Relaxed structures from a DFT study of an adatom of Hf on free-standing monolayer InSe

They can include metastable forms and reference structures, such as a clean host or a free molecule. Learned potentials proposed many of the starting structures, and made any amorphous part.

A slab (HfIn72Se72, charge -1, net moment 3 μB), relaxed in r2SCAN+rVV10:
145
Lattice="24.0428 0 0 -12.0214 20.8217 0 0 0 21" pbc="T T F"
Se 0.003 2.559 7.328
Se -9.803 19.545 7.326
Se 9.813 19.547 7.328
Se 8.011 2.318 7.836
Se 16.039 2.318 7.836
Se 6.013 5.779 7.837
Se 18.038 5.78 7.836
Se 0.004 9.264 7.838
Se 10.027 12.732 7.836
Se 14.024 12.731 7.836
Se -3.996 16.193 7.837
Se 4.004 16.193 7.837
Se 3.977 2.296 7.913
Se 12.025 2.313 7.86
Se 20.074 2.297 7.914
Se -2 5.774 7.905
Se 2.009 5.775 7.905
Se 10.022 5.786 7.853
Se 14.029 5.786 7.853
Se -4 9.253 7.852
Se 4.008 9.253 7.852
Se 8.016 9.258 7.86
Se 12.025 9.257 7.853
Se 16.035 9.258 7.86
Se -6.008 12.731 7.851
Se -2.002 12.725 7.862
Se 2.01 12.725 7.861
Se 6.016 12.731 7.851
Se -8.021 16.202 7.904
Se 0.004 16.199 7.861
Se 8.03 16.202 7.903
Se 12.026 16.236 7.913
Se -6.016 19.674 7.904
Se -2.004 19.666 7.852
Se 2.012 19.667 7.851
Se 6.025 19.675 7.903
In 0.006 0.003 8.017
In 8.024 0.016 9.133
In 16.027 0.016 9.132
In -1.852 3.38 9.059
In 1.86 3.381 9.058
In 6.016 3.473 9.125
In 10.013 3.47 9.125
In 14.037 3.47 9.125
In 18.034 3.474 9.125
In 4.026 6.941 9.134
In 8.011 6.937 9.125
In 12.025 6.943 9.127
In 16.039 6.937 9.125
In 20.025 6.941 9.133
In 0.004 6.967 9.14
In -5.999 10.418 9.128
In -1.996 10.408 9.131
In 2.004 10.408 9.131
In 6.007 10.418 9.129
In 10.023 10.422 9.125
In 14.027 10.422 9.125
In -4.006 13.889 9.13
In 0.004 13.883 9.133
In 4.014 13.889 9.129
In 8.028 13.872 9.132
In 12.026 13.881 9.125
In 16.023 13.871 9.132
In -5.986 17.342 9.139
In 5.994 17.342 9.137
In -2.006 17.353 9.13
In 2.014 17.353 9.129
In -10.019 17.528 9.058
In 10.028 17.528 9.057
In -8.164 20.742 9.057
In 8.172 20.742 9.057
In 0.004 20.815 9.128
In 0.014 0.003 10.666
In 8.018 0.014 11.91
In 16.033 0.014 11.91
In -1.866 3.368 11.895
In 1.872 3.366 11.893
In 6.018 3.475 11.905
In 10.013 3.47 11.915
In 14.037 3.47 11.914
In 18.033 3.475 11.905
In 4.021 6.937 11.912
In 8.011 6.937 11.915
In 12.025 6.943 11.913
In 16.039 6.937 11.915
In 20.029 6.937 11.911
In 0.004 6.954 11.917
In -5.999 10.417 11.916
In -1.995 10.406 11.92
In 2.003 10.406 11.92
In 6.007 10.418 11.917
In 10.023 10.422 11.914
In 14.027 10.422 11.914
In -4.007 13.891 11.92
In 0.004 13.884 11.918
In 4.016 13.892 11.919
In 8.029 13.878 11.91
In 12.026 13.879 11.904
In 16.023 13.877 11.91
In -5.997 17.348 11.916
In 6.005 17.348 11.914
In -2.008 17.353 11.919
In 2.017 17.354 11.919
In -10.037 17.522 11.894
In 10.046 17.521 11.892
In -8.169 20.76 11.893
In 0.004 20.816 11.916
In 8.175 20.762 11.892
Se 3.964 2.289 13.088
Se 20.086 2.289 13.089
Se -2.005 5.748 13.126
Se 2.012 5.746 13.125
Se -8.046 16.212 13.125
Se 8.055 16.213 13.124
Se 12.025 16.25 13.089
Se -6.038 19.691 13.124
Se 6.047 19.691 13.124
Se 8.008 2.319 13.201
Se 12.026 2.315 13.182
Se 16.042 2.32 13.2
Se 6.013 5.775 13.201
Se 10.022 5.786 13.187
Se 14.029 5.786 13.186
Se 18.037 5.776 13.201
Se -4.002 9.25 13.193
Se 4.009 9.25 13.194
Se 0.004 9.258 13.211
Se 8.018 9.257 13.182
Se 12.025 9.257 13.186
Se 16.033 9.257 13.181
Se -6.012 12.732 13.193
Se -2.003 12.725 13.188
Se 2.011 12.726 13.188
Se 6.02 12.733 13.193
Se 10.03 12.734 13.2
Se 14.021 12.733 13.201
Se -4.002 16.197 13.21
Se 0.005 16.201 13.188
Se 4.011 16.197 13.21
Se -2.006 19.669 13.193
Se 2.015 19.669 13.193
Hf 0.007 0.003 13.327
Se 0.003 2.564 13.672
Se -9.798 19.542 13.674
Se 9.81 19.545 13.668

A slab (HfIn72Se72, charge -2), relaxed in r2SCAN+rVV10:
145
Lattice="24.0428 0 0 -12.0214 20.8217 0 0 0 21" pbc="T T F"
Se -0.172 2.491 7.183
Se -9.951 19.427 7.181
Se 9.703 19.483 7.435
Se 15.988 2.327 8.025
Se 20.019 2.335 7.996
Se 18.029 5.803 8.038
Se 10.009 12.683 8.025
Se 14.04 12.712 8.038
Se 7.952 16.117 7.977
Se 3.941 16.157 8.036
Se 12.031 16.169 7.995
Se 5.912 19.649 7.978
Se 4.018 2.32 8.075
Se 11.975 2.316 8.126
Se -1.967 5.823 8.148
Se 14.006 5.786 8.098
Se 7.993 9.213 8.125
Se 12.014 9.236 8.097
Se -4.001 9.256 8.095
Se 16.035 9.258 8.092
Se -6.006 12.729 8.094
Se -2.013 12.719 8.126
Se 1.978 12.683 8.126
Se 5.965 12.656 8.071
Se -7.962 16.207 8.147
Se -0.049 16.193 8.126
Se 1.921 19.66 8.072
In 11.947 20.779 8.11
Se 7.958 2.284 8.238
Se 1.959 5.608 8.233
Se 5.957 5.75 8.237
Se 9.978 5.761 8.154
Se 3.964 9.136 8.216
Se 0.011 9.202 8.174
Se -4.046 16.23 8.174
Se -6.185 19.714 8.233
Se -2.127 19.686 8.216
In -1.78 3.323 9.069
In 9.989 17.435 9.069
In -10.034 17.619 9.068
In 8.072 20.755 9.069
In 5.975 17.331 9.241
In 15.977 0.006 9.29
In 1.723 3.033 9.283
In 18.024 3.469 9.281
In 16.036 6.933 9.348
In 14.022 10.421 9.347
In 7.994 13.833 9.289
In 12.016 13.874 9.28
In -8.532 20.797 9.282
In 9.971 3.446 9.445
In 14.007 3.461 9.358
In 7.97 6.912 9.445
In 11.997 6.926 9.385
In 20.037 6.926 9.359
In -5.996 10.419 9.367
In -1.997 10.391 9.392
In 1.992 10.378 9.443
In 5.975 10.355 9.393
In 10.001 10.4 9.357
In -4.021 13.897 9.392
In -0.012 13.874 9.396
In 3.991 13.861 9.351
In 16.017 13.889 9.358
In 1.978 17.348 9.352
In -2.038 17.358 9.443
In -0.066 20.819 9.394
In 5.899 3.406 9.506
In 3.901 6.792 9.537
In 0.06 6.876 9.496
In -6.036 17.435 9.496
In -4.189 20.804 9.537
In 0.894 0.515 10.567
In 20.145 0.015 11.868
In -1.732 3.373 11.927
In 10.085 17.439 11.867
In -9.966 17.635 11.925
In 6.045 17.371 12.019
In 16.062 0.021 12.067
In 14.055 3.47 12.144
In 18.075 3.488 12.055
In -3.969 6.927 12.132
In 16.058 6.938 12.133
In 10.033 10.437 12.143
In 14.037 10.438 12.133
In -8.007 13.921 12.131
In 4.033 13.902 12.137
In 8.049 13.899 12.066
In 12.058 13.909 12.054
In 2.035 17.363 12.138
In 12.06 0.004 12.174
In 10.019 3.463 12.226
In 2.083 3.728 12.187
In 8.009 6.945 12.226
In 12.026 6.943 12.168
In -5.99 10.423 12.153
In -1.988 10.416 12.174
In 2.013 10.425 12.227
In 6.034 10.443 12.173
In -3.995 13.891 12.174
In 0.015 13.89 12.181
In -1.987 17.353 12.227
In -7.75 20.765 12.186
In 5.965 3.444 12.294
In 0.113 6.943 12.292
In 3.963 6.95 12.332
In -5.952 17.449 12.292
In -4.021 20.778 12.333
Se 20.164 2.306 13.145
Se 12.079 16.31 13.144
Hf 0.17 0.097 13.174
Se 8.112 16.265 13.225
Se 6.121 19.714 13.225
Se -1.985 5.684 13.314
Se -8.092 16.261 13.313
Se 16.097 2.317 13.371
Se 14.053 5.789 13.416
Se 18.056 5.762 13.398
Se -4.001 9.24 13.43
Se 12.04 9.276 13.415
Se 16.034 9.258 13.404
Se -6.02 12.737 13.43
Se -1.992 12.731 13.45
Se 6.064 12.788 13.405
Se 10.055 12.782 13.37
Se 14.019 12.756 13.397
Se 4.079 16.236 13.378
Se 9.966 19.635 13.383
Se 2.085 19.679 13.405
Se 3.99 2.305 13.539
Se 8.046 2.326 13.531
Se 12.076 2.32 13.454
Se 6.038 5.805 13.531
Se 10.047 5.801 13.479
Se -0.013 9.312 13.502
Se 4.056 9.341 13.498
Se 8.047 9.299 13.454
Se 2.041 12.772 13.454
Se -3.964 16.154 13.502
Se 0.06 16.203 13.454
Se -1.904 19.664 13.499
Se 0.06 2.555 13.767
Se 2.03 6.023 13.819
Se -9.777 19.596 13.766
Se -5.791 19.568 13.818

A slab (HfIn72Se72, charge -2), relaxed in HSE06:
145
Lattice="24.2335 0 0 -12.1167 20.9868 0 0 0 21" pbc="T T F"
Se -0.218 2.494 7.155
Se -10.068 19.55 7.15
Se 9.798 19.648 7.488
Se 16.106 2.341 8.037
Se 4.092 2.363 8.014
Se 20.16 2.354 7.99
Se 18.169 5.85 8.046
Se 10.081 12.778 8.037
Se 14.151 12.81 8.046
Se 8.004 16.242 7.975
Se 12.117 16.282 7.989
Se 5.951 19.799 7.975
Se 12.066 2.333 8.14
Se 14.113 5.83 8.11
Se -4.033 9.331 8.101
Se 8.053 9.284 8.14
Se 12.105 9.307 8.11
Se 16.16 9.33 8.099
Se -6.052 12.829 8.101
Se -2.028 12.82 8.132
Se 1.991 12.782 8.139
Se 6.009 12.755 8.085
Se -0.052 16.321 8.139
Se 3.969 16.284 8.052
Se 1.934 19.814 8.085
In 12.062 20.954 8.114
Se 1.981 5.676 8.235
Se 10.055 5.805 8.172
Se -1.978 5.871 8.159
Se 3.995 9.21 8.237
Se 0.011 9.273 8.194
Se -8.021 16.339 8.158
Se -4.081 16.361 8.193
Se -2.144 19.843 8.237
Se -6.211 19.864 8.233
Se 8.022 2.301 8.272
Se 6.003 5.797 8.272
In -1.81 3.35 9.036
In -10.121 17.745 9.034
In 10.061 17.543 9.052
In 8.106 20.929 9.052
In 1.77 3.08 9.193
In 6.02 17.468 9.228
In -8.563 20.978 9.19
In 16.101 0.001 9.278
In 14.111 3.487 9.349
In 18.158 3.498 9.264
In 16.159 6.989 9.334
In 20.196 6.983 9.342
In 10.076 10.478 9.349
In 14.132 10.501 9.334
In 8.051 13.944 9.278
In 4.018 13.967 9.344
In 12.108 13.977 9.264
In 16.146 13.999 9.342
In 1.987 17.484 9.344
In 10.051 3.474 9.446
In 8.034 6.968 9.445
In 12.089 6.98 9.378
In 6.022 10.438 9.39
In -6.046 10.501 9.352
In -2.013 10.476 9.38
In 2.008 10.459 9.439
In -4.051 14.005 9.38
In -0.014 13.984 9.387
In -2.056 17.497 9.439
In -0.067 20.984 9.39
In 5.939 3.429 9.515
In 0.063 6.927 9.498
In -6.086 17.578 9.498
In 3.935 6.85 9.552
In -4.218 20.97 9.552
In 1.021 0.585 10.534
In 20.267 0.027 11.86
In -1.771 3.403 11.917
In 10.156 17.539 11.86
In -10.056 17.752 11.915
In 6.093 17.509 12.021
In 16.187 0.016 12.071
In 14.16 3.495 12.149
In 18.208 3.515 12.052
In -4.004 6.982 12.129
In 16.18 6.992 12.134
In 10.107 10.517 12.149
In 14.146 10.517 12.134
In -8.073 14.029 12.129
In 4.062 14.012 12.143
In 8.107 14.012 12.071
In 12.148 14.012 12.052
In 2.048 17.5 12.144
In 12.156 0.003 12.183
In 10.099 3.49 12.24
In 2.153 3.777 12.192
In 8.072 7.002 12.239
In 12.118 6.997 12.175
In -6.042 10.503 12.152
In -2.008 10.502 12.176
In 2.027 10.511 12.237
In 6.08 10.527 12.183
In -4.027 13.998 12.175
In 0.013 13.999 12.187
In -2.001 17.488 12.237
In -7.768 20.968 12.192
In 5.996 3.463 12.325
In 0.123 6.997 12.309
In -5.996 17.596 12.309
In 3.982 7.01 12.364
In -4.056 20.931 12.364
Hf 0.198 0.113 13.144
Se 20.309 2.325 13.128
Se 12.168 16.427 13.127
Se 8.169 16.393 13.218
Se 6.164 19.865 13.218
Se -2.003 5.722 13.283
Se -8.163 16.392 13.282
Se 10.076 19.809 13.278
Se 12.173 2.336 13.444
Se 16.22 2.332 13.351
Se 14.164 5.833 13.399
Se 18.196 5.808 13.374
Se -4.037 9.312 13.408
Se 16.159 9.33 13.384
Se 8.109 9.375 13.444
Se 12.134 9.35 13.398
Se -6.072 12.836 13.407
Se -2.011 12.831 13.434
Se 2.054 12.876 13.441
Se 6.11 12.892 13.39
Se 10.129 12.882 13.351
Se 14.128 12.856 13.374
Se 0.061 16.328 13.441
Se 4.111 16.365 13.358
Se 2.102 19.833 13.39
Se 8.113 2.343 13.52
Se 10.127 5.847 13.47
Se 6.085 5.856 13.52
Se -0.021 9.391 13.483
Se 4.087 9.426 13.491
Se -3.995 16.274 13.483
Se -1.911 19.814 13.491
Se 4.041 2.336 13.602
Se 0.041 2.561 13.736
Se -9.876 19.742 13.736
Se 2.037 6.113 13.849
Se -5.805 19.694 13.85

A slab (HfIn72Se72), relaxed in r2SCAN+rVV10:
145
Lattice="24.0428 0 0 -12.0214 20.8217 0 0 0 21" pbc="T T F"
Se 0.238 2.33 6.593
Se 4.177 2.26 6.949
Se 2.015 5.891 7.03
Se -2.029 5.898 7.056
Se 8.091 2.305 7.187
Se 20.016 2.322 7.182
Se 6.038 5.812 7.158
Se 10.041 5.8 7.239
Se -0.002 9.277 7.239
Se 4.032 9.304 7.206
Se 8.03 9.29 7.248
Se -5.961 19.621 7.183
Se -1.963 19.649 7.243
Se 12.064 2.315 7.253
Se 14.034 5.803 7.28
Se 18.029 5.78 7.337
Se -4.02 9.235 7.32
Se 12.027 9.282 7.286
Se 16.023 9.266 7.302
Se -6.019 12.726 7.305
Se -2.006 12.722 7.267
Se 2.013 12.746 7.255
Se 6.032 12.765 7.283
Se 10.025 12.76 7.298
Se 14.02 12.751 7.312
Se -8.029 16.214 7.291
Se -3.996 16.175 7.271
Se 0.018 16.192 7.278
Se 4.028 16.22 7.285
Se 8.039 16.241 7.314
Se 12.018 16.229 7.296
Se -10.064 19.71 7.324
Se 2.033 19.671 7.281
Se 9.997 19.731 7.3
Se 16.076 2.335 7.354
Se 6.057 19.715 7.38
In -1.75 3.471 7.959
In 2.126 3.475 8.16
In 4.075 0.057 8.382
In -0.024 0.301 8.36
In 6.032 3.463 8.374
In 0.009 6.907 8.416
In 3.996 6.947 8.408
In 8.038 -0.001 8.472
In 12.04 0.005 8.537
In 10.048 3.478 8.505
In 8.014 6.953 8.485
In 12.021 6.958 8.545
In -1.993 10.411 8.544
In 2.019 10.416 8.502
In 6.016 10.431 8.526
In 0.004 13.873 8.544
In 4.008 13.897 8.548
In -1.992 17.347 8.538
In -5.993 17.355 8.531
In 16.026 0.009 8.601
In 20.083 0.11 8.627
In 14.031 3.492 8.559
In 18.114 3.47 8.608
In -3.964 6.9 8.561
In 16.017 6.956 8.582
In 10.016 10.433 8.554
In 14.022 10.429 8.576
In 18.026 10.412 8.584
In -8.013 13.902 8.579
In -3.996 13.872 8.562
In 8.023 13.918 8.576
In 12.018 13.916 8.58
In -10.024 17.388 8.559
In 2.014 17.359 8.56
In 6.019 17.37 8.586
In 10.038 17.426 8.567
In -0.896 2.247 10.247
In 1.806 3.188 10.966
In 4.083 0.047 11.164
In 5.954 3.472 11.161
In -0.034 6.772 11.215
In 3.934 6.847 11.191
In 8.011 0.001 11.259
In 12.008 0 11.323
In 9.982 3.475 11.288
In 13.963 3.488 11.336
In 7.984 6.941 11.27
In 11.994 6.955 11.331
In -1.994 10.361 11.322
In 1.989 10.351 11.284
In 5.982 10.385 11.311
In 9.998 10.425 11.339
In -0.006 13.846 11.33
In -3.997 13.858 11.347
In 3.986 13.859 11.333
In -2.007 17.34 11.323
In 1.996 17.34 11.347
In -6.008 17.357 11.315
In 13.988 17.359 11.336
In 20.004 0.105 11.446
In 18.015 3.464 11.409
In 20.056 6.827 11.357
In 15.992 6.956 11.364
In 14.012 10.429 11.362
In 18.031 10.39 11.366
In -8.014 13.902 11.366
In 8.011 13.911 11.361
In 12.009 13.912 11.368
In 5.995 17.341 11.363
In 10.055 17.427 11.35
In 3.969 20.813 11.378
Se 1.955 5.515 12.341
Hf 0.03 0.646 12.402
Se 3.901 2.344 12.389
Se 7.939 2.325 12.503
Se 5.963 5.753 12.482
Se 0.003 9.108 12.511
Se 3.978 9.153 12.528
Se -6.025 19.691 12.546
Se -10.012 19.796 12.473
Se 11.962 2.315 12.598
Se 15.951 2.327 12.614
Se 9.975 5.786 12.569
Se 13.985 5.796 12.627
Se 18 5.795 12.64
Se -3.994 9.183 12.587
Se 7.992 9.238 12.582
Se 11.999 9.266 12.617
Se 16.01 9.266 12.646
Se -6.01 12.72 12.628
Se -1.999 12.674 12.613
Se 1.991 12.659 12.589
Se 6.001 12.707 12.597
Se 10.009 12.738 12.63
Se 14.016 12.751 12.635
Se -8.027 16.244 12.616
Se -4.015 16.188 12.6
Se -0.013 16.167 12.602
Se 3.991 16.166 12.626
Se 8.047 16.247 12.624
Se 1.962 19.65 12.634
Se 5.978 19.644 12.636
Se -2.032 19.667 12.576
Se 10.067 19.782 12.644
In 22.083 3.113 12.688
Se -1.982 5.745 12.738
Se 12.014 16.241 12.66
Se 19.662 2.197 13.049
Se -0.254 2.038 14.407

A slab (HfIn72Se72), relaxed in HSE06:
145
Lattice="24.2335 0 0 -12.1167 20.9868 0 0 0 21" pbc="T T F"
Se 0.241 2.355 6.567
Se 4.215 2.272 6.968
Se 2.038 5.937 7.045
Se -2.036 5.924 7.091
Se 8.161 2.318 7.201
Se 20.183 2.337 7.211
Se 6.095 5.855 7.17
Se 4.069 9.376 7.223
Se -6.006 19.775 7.209
Se 12.164 2.328 7.271
Se 10.129 5.843 7.254
Se 14.151 5.843 7.299
Se -4.046 9.301 7.338
Se 0.003 9.346 7.256
Se 16.155 9.336 7.322
Se 8.1 9.362 7.266
Se 12.128 9.353 7.306
Se -6.064 12.824 7.328
Se -2.018 12.818 7.289
Se 2.034 12.843 7.277
Se 14.135 12.85 7.335
Se 6.084 12.865 7.304
Se 10.11 12.861 7.323
Se -8.094 16.342 7.323
Se -4.026 16.301 7.293
Se 0.022 16.316 7.299
Se 4.064 16.344 7.311
Se 8.106 16.366 7.342
Se 12.117 16.357 7.331
Se -1.975 19.8 7.264
Se 2.054 19.821 7.304
Se -10.134 19.861 7.332
Se 10.073 19.875 7.31
Se 16.205 2.346 7.366
Se 18.178 5.821 7.354
Se 6.108 19.866 7.402
In -1.747 3.477 7.957
In 2.136 3.496 8.138
In -0.022 0.306 8.306
In 4.108 0.051 8.384
In 6.088 3.488 8.366
In 0.018 6.96 8.415
In 4.038 6.999 8.398
In 12.14 0 8.536
In 10.132 3.502 8.498
In 8.086 7.006 8.479
In 12.123 7.009 8.541
In -2.004 10.486 8.542
In 2.038 10.494 8.5
In 6.069 10.511 8.523
In 0.008 13.979 8.544
In -6.036 17.49 8.534
In -2.004 17.48 8.538
In -4.009 20.983 8.471
In 16.159 0.006 8.601
In 20.248 0.103 8.625
In 14.149 3.512 8.555
In 18.253 3.493 8.603
In -3.993 6.949 8.562
In 16.151 7.006 8.577
In -6.057 10.489 8.582
In 10.102 10.514 8.553
In 14.139 10.509 8.576
In -8.074 14.008 8.583
In -4.024 13.979 8.562
In 4.045 14.003 8.551
In 8.09 14.024 8.58
In 12.118 14.022 8.586
In -10.103 17.533 8.569
In 2.034 17.491 8.562
In 6.07 17.505 8.592
In 10.118 17.561 8.574
In -0.863 2.233 10.243
In 1.835 3.213 10.964
In 4.107 0.047 11.182
In 6.017 3.499 11.166
In -0.022 6.82 11.227
In 3.979 6.899 11.195
In 8.079 0 11.273
In 10.07 3.5 11.296
In 14.082 3.509 11.349
In 8.056 6.992 11.278
In 12.097 7.006 11.341
In -2.004 10.434 11.335
In 2.009 10.427 11.297
In 6.036 10.464 11.322
In -0.002 13.952 11.344
In -6.052 17.495 11.332
In -2.021 17.474 11.337
In -0.011 20.982 11.337
In 18.15 3.489 11.418
In 20.221 6.876 11.373
In 16.125 7.007 11.374
In 10.084 10.502 11.353
In 14.13 10.507 11.376
In 18.182 10.468 11.379
In -8.074 14.01 11.384
In -4.025 13.966 11.361
In 4.023 13.964 11.351
In 8.078 14.013 11.38
In 12.111 14.015 11.388
In 2.014 17.472 11.363
In 6.045 17.476 11.383
In 14.101 17.511 11.363
In 10.135 17.556 11.373
In 4.004 20.976 11.393
In 20.168 0.098 11.458
Se 1.986 5.558 12.322
Hf 0.015 0.633 12.436
Se 3.946 2.367 12.369
Se 8.014 2.343 12.492
Se 6.02 5.796 12.469
Se 0.008 9.175 12.504
Se 4.017 9.221 12.515
Se -6.071 19.849 12.536
Se -10.088 19.963 12.499
Se 12.065 2.33 12.587
Se 16.082 2.34 12.612
Se 10.062 5.828 12.557
Se 14.103 5.837 12.616
Se 18.147 5.834 12.631
Se -4.019 9.251 12.581
Se 8.061 9.306 12.572
Se 12.102 9.334 12.608
Se 16.145 9.334 12.636
Se -6.053 12.816 12.62
Se -2.011 12.77 12.602
Se 2.01 12.755 12.581
Se 6.052 12.801 12.593
Se 10.095 12.832 12.626
Se 14.134 12.846 12.632
Se -4.044 16.314 12.594
Se -0.011 16.291 12.595
Se 4.025 16.29 12.622
Se -8.088 16.372 12.61
Se 8.111 16.367 12.622
Se -2.045 19.82 12.568
Se 1.981 19.802 12.626
Se 6.03 19.8 12.63
In 22.257 3.116 12.682
Se -1.989 5.762 12.714
Se 12.115 16.365 12.656
Se 10.137 19.928 12.655
Se 19.826 2.214 13.029
Se -0.31 2.027 14.433

A slab (HfIn72Se72, charge +2), relaxed in HSE06:
145
Lattice="24.2335 0 0 -12.1167 20.9868 0 0 0 21" pbc="T T F"
Se 0.005 2.508 7.399
Se -9.943 19.737 7.402
Se 9.944 19.732 7.386
Se 4.049 2.336 7.74
Se 8.089 2.338 7.708
Se 12.12 2.333 7.72
Se 16.152 2.339 7.704
Se 20.193 2.342 7.727
Se -2.022 5.847 7.741
Se 2.031 5.844 7.744
Se 6.07 5.835 7.708
Se 10.104 5.833 7.717
Se 14.138 5.834 7.715
Se 18.172 5.838 7.705
Se -4.034 9.335 7.717
Se 0.005 9.341 7.71
Se 4.043 9.333 7.718
Se 8.081 9.33 7.72
Se 12.122 9.327 7.716
Se 16.162 9.331 7.72
Se -6.05 12.827 7.718
Se -2.015 12.828 7.724
Se 2.023 12.827 7.723
Se 6.059 12.824 7.716
Se 10.102 12.819 7.705
Se 14.142 12.819 7.706
Se -8.065 16.313 7.745
Se -4.025 16.32 7.712
Se 0.003 16.325 7.724
Se 4.031 16.318 7.707
Se 8.07 16.308 7.731
Se 12.125 16.317 7.73
Se -6.041 19.824 7.747
Se -2.013 19.821 7.719
Se 2.018 19.821 7.716
Se 6.041 19.821 7.73
In 24.228 -0.002 8.128
In -1.975 3.487 8.884
In 1.982 3.485 8.891
In -10.085 17.534 8.888
In 10.091 17.528 8.872
In -8.108 20.961 8.893
In 8.108 20.961 8.871
In 8.113 0.021 8.978
In 12.12 0.004 8.977
In 16.128 0.02 8.971
In 6.103 3.523 8.97
In 10.11 3.508 8.974
In 14.131 3.509 8.972
In 18.139 3.524 8.963
In 0.004 7.034 8.972
In 4.075 7.016 8.976
In 8.094 7.001 8.973
In 12.121 6.998 8.974
In 16.149 7.002 8.972
In 20.168 7.017 8.974
In -6.054 10.496 8.977
In -2.016 10.5 8.977
In 2.025 10.5 8.977
In 6.063 10.494 8.976
In 10.104 10.484 8.972
In 14.139 10.484 8.973
In 12.122 13.947 8.965
In -4.031 13.991 8.979
In 0.005 13.994 8.979
In 4.04 13.99 8.975
In 8.081 13.957 8.972
In 16.161 13.957 8.976
In -6.023 17.473 8.975
In -2.011 17.49 8.979
In 2.019 17.49 8.975
In 6.032 17.473 8.964
In 0.018 0.008 10.877
In 4.099 0.035 11.729
In 20.136 0.044 11.703
In 2.081 3.533 11.726
In 22.16 3.534 11.719
In 10.107 17.416 11.704
In 14.141 17.426 11.724
In 8.123 0.022 11.774
In 12.123 0.004 11.779
In 16.124 0.021 11.769
In 6.128 3.537 11.769
In 10.115 3.51 11.777
In 14.129 3.51 11.775
In 18.116 3.539 11.762
In 0.005 7.029 11.763
In 4.081 7.023 11.773
In 8.097 7.005 11.777
In 12.122 6.998 11.776
In 16.146 7.005 11.775
In 20.163 7.023 11.771
In -6.054 10.495 11.779
In -2.014 10.5 11.78
In 2.025 10.5 11.779
In 6.065 10.496 11.779
In 10.104 10.48 11.775
In 14.139 10.48 11.776
In 12.123 13.919 11.764
In 16.164 13.95 11.772
In -4.03 13.993 11.781
In 0.006 13.994 11.779
In 4.042 13.993 11.777
In 8.081 13.953 11.769
In -6.026 17.476 11.766
In -2.011 17.49 11.781
In 2.023 17.49 11.777
In 6.04 17.478 11.755
Se 4.052 2.339 12.986
Se 8.093 2.34 13.046
Se 12.123 2.334 13.035
Se 16.153 2.339 13.041
Se 20.191 2.338 12.978
Se -2.023 5.821 12.99
Se 2.033 5.822 12.992
Se 6.073 5.838 13.046
Se 10.105 5.834 13.036
Se 14.139 5.834 13.035
Se 18.171 5.837 13.043
Se -4.033 9.331 13.04
Se 0.005 9.328 13.044
Se 4.044 9.333 13.04
Se 8.083 9.331 13.035
Se 12.122 9.327 13.035
Se 16.161 9.33 13.034
Se -6.051 12.827 13.041
Se -2.014 12.827 13.036
Se 2.027 12.828 13.035
Se 6.063 12.83 13.038
Se 10.102 12.818 13.042
Se 14.141 12.817 13.044
Se -8.086 16.323 12.992
Se -4.034 16.326 13.045
Se 0.007 16.327 13.035
Se 4.05 16.329 13.039
Se 8.1 16.33 12.986
Se 12.12 16.317 12.98
Se -6.057 19.836 12.994
Se -2.012 19.822 13.042
Se 2.027 19.822 13.038
Se 6.076 19.837 12.985
Se 9.984 19.756 13.204
Se 0.004 2.508 13.257
Se -9.937 19.733 13.266
Hf 0.024 0.011 13.614
